Relaxed crystal structures

Co3Ge2S2 (R-3m), relaxed in r2SCAN:
{"group": "R-3m", "cell": {"a": 5.178, "c": 12.278}, "sites": [["Co", "9e", 0.5, 0, 0], ["Ge", "3a", 0, 0, 0], ["Ge", "3b", 0, 0, 0.5], ["S", "6c", 0, 0, 0.211]]}
